Relaxed structures: amorphous Sn34Ga33Zn33 oxide

A learned potential made each cell by melting and quenching, and DFT then relaxed it at 0 K.

A cell of the glass, with its volume free (Ga14O62Sn14Zn13), relaxed in r2SCAN+rVV10:
103
Lattice="10.7746 0 0 0 10.7746 0 0 0 10.7746" pbc="T T T"
O 1.312 5.996 0.035
O 5.211 2.109 0.367
O 2.967 8.665 0.438
Ga 8.787 1.252 0.497
O 3.853 5.64 0.592
Ga 0.592 4.381 0.698
Sn 1.483 9.983 0.814
O 5.475 10.123 0.793
O 10.197 10.672 0.926
Sn 3.175 2.091 1.032
Zn 8.293 7.275 1.192
O 9.948 2.584 1.324
Sn 5.589 5.199 1.347
Zn 2.85 7.004 1.399
O 6.416 6.99 1.475
O 7.906 9.225 1.671
Ga 5.793 0.928 1.835
O 7.577 1.433 1.915
O 1.652 3.275 1.876
O 0.424 8.384 1.853
O 10.184 5.219 1.958
O 1.911 0.667 2.137
Ga 8.925 3.879 2.308
O 7.187 4.362 2.285
Sn 6.003 8.748 2.355
Ga 9.591 9.453 2.396
O 4.354 1.844 2.644
O 4.098 8.094 2.812
Sn 0.374 1.867 2.864
O 2.041 6.086 2.981
O 4.603 4.82 3.107
O 9.14 7.555 3.104
Sn 0.186 6.704 3.318
O 5.755 10.476 3.376
O 10.435 10.72 3.542
Zn 8.016 1.381 3.793
O 9.439 2.876 3.84
Zn 6.078 4.196 4.073
Ga 3.003 4.892 4.177
O 6.687 8.154 4.293
Zn 4.622 1.836 4.518
Sn 3.221 8.161 4.545
O 1.191 1.665 4.706
O 6.762 2.549 4.847
O 9.82 5.772 4.781
O 1.153 8.003 4.753
Ga 0.957 10.584 4.898
O 8.044 10.652 4.89
Sn 8.18 7.037 5.033
O 2.753 10.118 5.015
Ga 6.306 9.889 5.121
O 3.603 3.329 5.183
O 1.335 4.442 5.177
O 7.162 5.286 5.242
O 3.476 6.336 5.332
Zn 8.37 3.624 5.437
O 9.468 8.382 5.713
O 5.209 0.618 5.888
Ga 1.986 2.81 5.949
O 4.723 8.746 5.918
Ga 10.756 5.076 6.236
O 0.269 10.176 6.543
Ga 0.422 8.215 6.649
Sn 8.929 10.18 6.628
Zn 6.624 1.715 6.803
Sn 3.769 10.341 6.834
O 9.33 4.133 7.013
O 6.938 9.615 6.967
Ga 3.275 6.557 7.149
O 8.638 1.376 7.193
Zn 6.449 5.285 7.176
O 7.597 6.919 7.223
O 2.745 1.201 7.295
O 0.245 6.485 7.406
O 2.357 8.258 7.374
O 0.925 3.002 7.479
Ga 5.91 8.131 7.578
O 6.415 3.482 7.681
O 5.006 6.54 7.773
O 2.712 5.171 8.146
O 9.48 8.975 8.204
Sn 9.652 2.731 8.429
O 4.499 9.485 8.541
O 5.842 1.081 8.653
Ga 8.376 7.621 8.788
Sn 1.823 1.895 8.947
Zn 0.967 5.423 8.916
O 10.723 1.209 9.233
O 6.706 8.296 9.35
Zn 2.767 8.712 9.305
Sn 6.295 2.818 9.571
Zn 3.89 4.954 9.613
Zn 9.961 10.199 9.611
O 10.771 3.942 9.728
Sn 6.212 10.198 9.707
O 0.823 9.116 9.849
O 8.097 0.017 10.038
O 8.265 2.689 9.972
O 2.84 3.202 10.094
O 5.892 4.664 10.166
O 9.13 6.921 10.296
O 2.519 0.633 10.406
Zn 0.142 7.487 10.704

A cell of the glass, with its volume free (Ga14O63Sn14Zn14), relaxed in r2SCAN+rVV10:
105
Lattice="10.8375 0 0 0 10.8375 0 0 0 10.8375" pbc="T T T"
Ga 1.559 2.159 0.095
O 2.122 3.998 0.245
O 4.379 5.662 0.189
Sn 3.439 10.529 0.187
O 3.37 1.759 0.45
O 10.302 4.412 0.441
O 10.111 9.213 0.699
O 4.285 8.729 0.84
Sn 9.428 2.672 1.162
Ga 1.076 5.214 1.249
Zn 0.469 10.551 1.227
O 7.182 8.198 1.298
O 7.533 2.263 1.492
O 0.39 1.713 1.642
Ga 6.242 9.887 1.656
O 4.749 3.569 1.805
O 7.296 5.458 1.83
O 2.238 10.209 1.849
Zn 9.237 5.644 2.039
O 4.725 0.022 2.069
Zn 4.032 5.378 2.218
Zn 6.615 3.7 2.348
Sn 9.023 8.827 2.254
Zn 4.135 1.82 2.357
O 0.179 6.451 2.402
O 3.131 7.087 2.516
O 9.563 3.811 2.811
O 2.146 4.656 2.763
O 7.749 10.299 2.77
Sn 6.57 6.953 2.914
Sn 3.473 9.032 2.92
O 5.571 8.638 3.394
O 8.494 7.343 3.527
O 10.207 9.902 3.469
Zn 0.371 1.513 3.606
Ga 1.636 6.681 3.588
O 5.278 5.748 3.824
O 3.039 1.937 3.969
O 1.691 8.473 4.04
O 6.962 3.527 4.309
O 9.391 1.597 4.412
Ga 8.491 0.009 4.474
Ga 8.826 3.36 4.453
Sn 2.376 3.809 4.542
O 3.84 9.979 4.697
O 1.022 0.306 5.131
O 0.743 2.86 5.057
Zn 5.724 9.683 5.133
O 6.841 0.45 5.219
O 2.107 5.781 5.154
Sn 0.284 9.198 5.228
O 9.356 4.782 5.437
Zn 8.977 6.637 5.37
Sn 5.931 4.764 5.525
Sn 3.063 0.678 5.571
O 4.033 3.989 5.625
O 7.117 6.505 5.88
O 9.24 9.75 5.873
O 10.64 7.332 6.004
Ga 0.323 1.499 6.499
Zn 10.706 4.365 6.647
O 4.612 1.307 6.659
Ga 6.464 1.534 6.664
Ga 3.151 5.436 6.737
O 1.584 9.037 6.885
O 6.595 3.409 6.997
O 4.926 5.883 7.015
O 5.664 9.054 6.952
O 9.851 2.614 7.107
O 1.759 4.152 7.117
O 2.072 1.028 7.37
Sn 6.303 7.239 7.606
Ga 0.767 7.308 7.63
Zn 9.097 9.655 7.853
O 10.431 0.31 8.008
O 7.115 0.712 8.204
O 2.437 6.464 8.232
Zn 3.763 1.892 8.334
O 10.746 5.587 8.464
O 7.66 8.627 8.647
Sn 1.297 10.134 8.563
Ga 6.871 4.02 8.747
O 10.741 8.537 8.787
Sn 5.984 9.964 8.825
Ga 9.791 2.074 8.881
O 7.223 5.867 8.867
O 3.55 3.667 8.998
Sn 1.682 4.558 9.105
O 4.251 0.142 9.197
O 8.615 3.641 9.296
O 5.292 7.919 9.331
O 0.649 2.778 9.396
Ga 9.385 5.248 9.734
O 2.522 8.991 9.768
O 5.929 3.026 9.966
O 1.432 0.327 10.311
Sn 3.536 7.326 10.305
Zn 7.415 7.445 10.317
O 9.207 1.345 10.476
Zn 7.1 1.501 10.531
Zn 0.03 7.717 10.576
O 1.573 6.503 10.734
O 6.508 10.498 10.732
Ga 4.326 3.71 10.751
O 9.165 6.706 10.818

A cell of the glass, with its volume free (Ga14O60Sn13Zn13), relaxed in r2SCAN+rVV10:
100
Lattice="10.727 0 0 0 10.727 0 0 0 10.727" pbc="T T T"
O 4.945 7.789 0.058
Ga 3.065 4.685 0.23
Ga 9.486 9.082 0.213
Ga 5.907 9.372 0.216
Sn 9.643 1.332 0.278
Sn 2.126 10.116 0.391
O 9.646 7.24 0.539
O 7.617 8.845 0.711
O 7.661 1.282 0.825
O 5.136 2.989 0.932
Zn 0.249 4.296 1.007
Sn 7.782 6.866 1.229
Sn 0.907 7.302 1.182
O 2.078 3.647 1.525
O 9.93 10.425 1.561
O 3.057 0.58 1.692
O 9.987 2.745 1.695
O 2.575 8.465 1.654
O 3.662 5.716 1.761
O 5.248 9.458 2.003
Sn 4.433 7.524 2.082
Zn 7.387 0.189 2.548
O 0.837 5.697 2.47
O 6.237 6.744 2.508
Zn 2.372 2.114 2.586
Ga 5.577 2.902 2.7
O 8.724 5.973 2.756
Ga 2.578 4.884 3
O 0.171 8.136 3.017
Ga 4.294 10.685 3.012
O 5.731 1.11 3.174
O 7.156 3.687 3.268
Ga 9.923 9.981 3.443
Sn 8.983 2.9 3.454
O 3.999 3.493 3.452
O 8.158 9.274 3.468
Ga 10.276 6.318 3.677
O 8.852 0.989 3.796
Zn 7.064 5.666 3.843
O 3.823 7.589 3.965
Zn 1.923 8.507 4.025
O 10.101 4.226 4.343
O 3.17 10.132 4.343
O 2.051 1.955 4.454
O 2.222 4.858 4.773
O 0.442 9.949 4.86
Ga 7.281 9.053 5.045
O 5.757 10.072 5.322
Sn 3.414 3.301 5.429
O 10.483 6.632 5.466
O 7.817 5.55 5.556
O 6.175 7.592 5.564
O 5.433 2.813 5.718
Sn 1.921 0.442 5.802
Sn 4.31 8.556 5.782
Zn 6.098 1.099 5.938
O 2.327 7.955 5.959
Sn 9.702 4.853 6.263
Zn 10.578 8.444 6.278
Zn 2.199 5.982 6.387
O 8.545 8.695 6.392
O 8.457 3.239 6.502
Zn 6.567 4.13 6.486
O 2.827 2.081 6.95
O 3.754 4.682 6.873
O 3.357 10.139 6.92
Sn 7.559 6.995 7.039
O 0.433 1.028 7.076
O 7.397 0.726 7.336
O 0.58 4.341 7.294
O 6.334 5.549 7.773
O 4.228 7.739 7.795
O 0.693 9.216 7.828
Ga 8.384 2.142 7.946
O 9.094 5.974 7.881
Zn 1.06 2.612 8.029
O 1.621 6.679 8.118
Ga 2.4 8.408 8.061
Ga 3.763 3.7 8.415
Zn 7.481 9.891 8.395
Zn 4.05 0.392 8.457
Ga 0.057 0.025 8.608
O 6.874 8.101 8.615
O 4.673 2.156 8.898
Ga 0.831 5.301 9.021
O 9.841 1.941 9.058
O 7.395 3.118 9.213
Sn 5.4 6.661 9.161
O 2.125 3.725 9.364
Zn 8.359 4.902 9.433
O 3.095 9.724 9.472
O 9.16 10.232 9.517
O 4.367 5.011 9.684
O 5.874 0.017 9.759
O 10.16 4.616 10.062
O 0.857 0.754 10.288
Sn 6.142 2.025 10.294
O 7.029 5.895 10.429
O 0.668 8.838 10.633
O 1.681 5.964 10.674

A cell of the glass, with its volume free (Ga12O59Sn14Zn13), relaxed in r2SCAN+rVV10:
98
Lattice="10.5684 0 0 0 10.5684 0 0 0 10.5684" pbc="T T T"
Zn 6.054 1.256 0.111
O 3.549 4.774 0.131
O 1.712 0.949 0.175
O 5.291 7.457 0.351
Zn 8.066 9.497 0.431
O 6.445 4.903 0.523
O 9.579 2.982 0.687
Sn 4.348 9.128 0.764
O 9.651 0.261 0.898
O 2.491 8.533 0.934
O 1.164 5.266 0.974
Sn 0.873 9.686 1.1
O 10.349 7.893 1.187
O 6.144 10.055 1.237
O 7.144 2.346 1.316
Ga 3.103 1.773 1.421
Zn 6.668 6.622 1.496
Ga 2.837 4.558 1.833
O 8.852 5.562 1.779
Ga 6.105 3.838 2.001
Sn 10.364 4.257 2.019
O 3.751 0.179 2.059
Ga 8.743 1.595 2.051
O 1.801 2.953 2.106
O 7.74 8.105 2.18
O 4.357 3.078 2.372
Ga 9.318 7.131 2.632
O 5.703 5.575 3.036
O 1.269 10.431 3.016
O 4.89 8.522 3.133
Sn 6.693 9.57 3.158
O 8.268 0.263 3.256
O 9.81 2.627 3.31
O 2.944 5.464 3.374
Zn 1.101 1.776 3.686
O 6.686 3.189 3.735
O 0.274 5.209 3.692
Sn 3.415 10.033 3.958
Sn 4.179 6.817 4.132
O 5.443 0.391 4.161
Sn 4.883 2.291 4.186
O 2.663 8.21 4.191
O 9.652 7.936 4.296
O 3.034 1.4 4.568
O 8.445 5.512 4.565
Zn 0.92 8.45 4.795
Zn 9.086 9.981 4.824
Zn 9.764 3.837 4.907
Sn 6.589 4.905 4.854
Ga 1.742 5.116 4.874
O 7.257 9.251 5.096
O 1.274 3.291 5.253
O 5.721 6.669 5.359
O 4.794 3.711 5.551
O 0.243 10.122 5.607
O 0.85 6.618 5.841
O 3.171 5.892 5.885
Sn 9.406 6.603 5.98
O 4.166 9.753 6.041
Ga 5.984 10.126 6.119
Zn 2.26 2.114 6.37
O 7.236 3.96 6.546
O 9.828 4.653 6.688
O 6.403 1.281 6.784
O 7.695 6.861 7.102
Ga 2.228 6.848 7.241
Zn 5.55 6.867 7.233
O 2.055 8.711 7.261
Sn 5.55 3.245 7.45
O 8.81 10.165 7.454
O 9.9 7.878 7.611
O 6.06 8.938 7.645
Sn 0.359 9.751 7.59
O 3.771 2.34 7.663
O 1.559 0.854 7.762
Ga 3.896 9.016 7.786
Ga 7.879 8.547 8.027
Zn 7.682 5.16 8.085
Sn 7.885 1.251 8.174
O 3.894 7.195 8.215
Ga 10.281 3.925 8.284
O 5.644 5.13 8.27
O 9.621 2.17 8.48
O 1.237 6.302 8.841
O 6.844 2.8 9.015
O 1.335 3.429 9.035
Sn 2.969 1.227 9.128
O 9.236 5.177 9.329
O 3.95 10.025 9.361
O 0.366 9.241 9.593
O 7.302 0.165 9.667
Sn 10.163 7.279 9.703
O 8.256 7.963 9.771
Ga 1.918 4.942 9.883
Zn 4.943 5.869 9.915
Zn 10.528 1.671 10.175
O 4.224 1.959 10.495
Zn 7.963 3.86 10.473

A cell of the glass, with its volume free (Ga14O61Sn13Zn14), relaxed in r2SCAN+rVV10:
102
Lattice="10.6893 0 0 0 10.6893 0 0 0 10.6893" pbc="T T T"
Ga 7.263 0.347 0.139
Zn 4.546 7.487 0.148
O 0.25 4.553 0.242
O 3.328 8.982 0.311
O 1.092 7.178 0.496
Ga 7.276 6.384 0.719
O 9.1 0.918 0.826
Sn 9.915 2.906 0.866
O 6.4 4.802 1.023
O 6.684 2.102 1.142
O 2.28 3.111 1.073
Sn 1.533 8.981 1.173
Zn 4.123 4.111 1.251
Zn 1.533 5.452 1.403
O 3.863 0.703 1.666
O 6.728 10.197 1.738
O 10.083 8.925 1.847
O 1.224 0.127 1.898
O 5.275 7.573 2.001
O 7.929 7.268 2.208
O 9.042 3.997 2.363
O 3.227 5.445 2.394
Zn 5.575 1.135 2.482
Zn 7.142 3.554 2.467
Sn 9.95 0.293 2.637
O 0.175 2.208 2.594
Ga 6.636 8.625 2.609
Sn 2.422 1.853 2.651
O 0.237 5.977 2.94
Ga 9.625 7.37 2.917
O 4.17 2.967 2.99
Zn 3.77 7.21 3.037
O 2.074 8.409 3.132
O 8.431 0.955 3.625
Sn 10.477 4.158 3.84
O 1.733 3.627 3.877
Ga 3.451 4.407 4.105
O 2.765 0.492 4.333
O 6.663 3.634 4.256
Zn 1.313 6.862 4.426
O 6.944 8.9 4.386
O 5.655 1.016 4.473
Ga 1.695 9.651 4.505
O 9.998 7.883 4.64
O 0.125 10.649 4.561
O 3.286 6.38 4.763
Zn 7.412 0.135 4.884
O 8.805 5.38 4.899
O 9.732 2.864 5.229
Ga 4.261 0.198 5.369
Ga 8.057 3.791 5.432
Ga 5.569 2.709 5.518
O 4.169 3.822 5.69
O 0.539 5.54 5.753
O 4.428 9.093 5.761
O 1.771 8.37 5.903
Ga 6.255 8.593 6.049
Sn 0.131 1.335 6.057
Sn 9.532 6.769 6.253
O 1.599 2.628 6.374
Sn 3.485 7.301 6.549
O 7.163 2.8 6.679
O 6.995 10.266 6.8
O 4.604 1.279 6.861
O 5.457 7.071 6.918
O 1.582 0.166 6.985
O 7.796 7.894 7.015
Sn 1.325 4.421 7.264
O 10.101 8.488 7.437
O 9.527 0.664 7.466
O 3.084 5.55 7.493
Zn 2.867 1.66 7.607
O 8.556 5.611 7.727
Ga 8.561 9.64 7.714
Sn 1.228 9.166 7.897
Zn 8.63 2.436 8.015
O 10.219 3.632 7.974
Zn 5.92 0.662 8.143
Sn 6.825 6.49 8.274
O 2.865 8.154 8.324
O 0.613 6.07 8.415
O 2.481 3.474 8.699
O 5.959 4.718 8.661
Ga 4.036 4.615 8.942
O 7.256 1.682 9.211
Sn 9.812 5.108 9.359
O 2.857 0.828 9.473
Zn 2.066 6.739 9.544
O 8.481 9.796 9.604
Zn 10.103 0.355 9.784
O 0.568 9.439 9.849
O 5.646 10.504 9.872
O 6.325 7.299 10.025
O 0.267 1.992 10.061
Ga 2.069 2.358 10.14
O 4.547 3.209 10.201
Sn 6.525 3.333 10.204
O 8.528 3.733 10.18
O 3.617 5.855 10.279
O 8.824 6.609 10.313
Zn 9.616 8.351 10.515
Ga 4.014 10.688 10.662
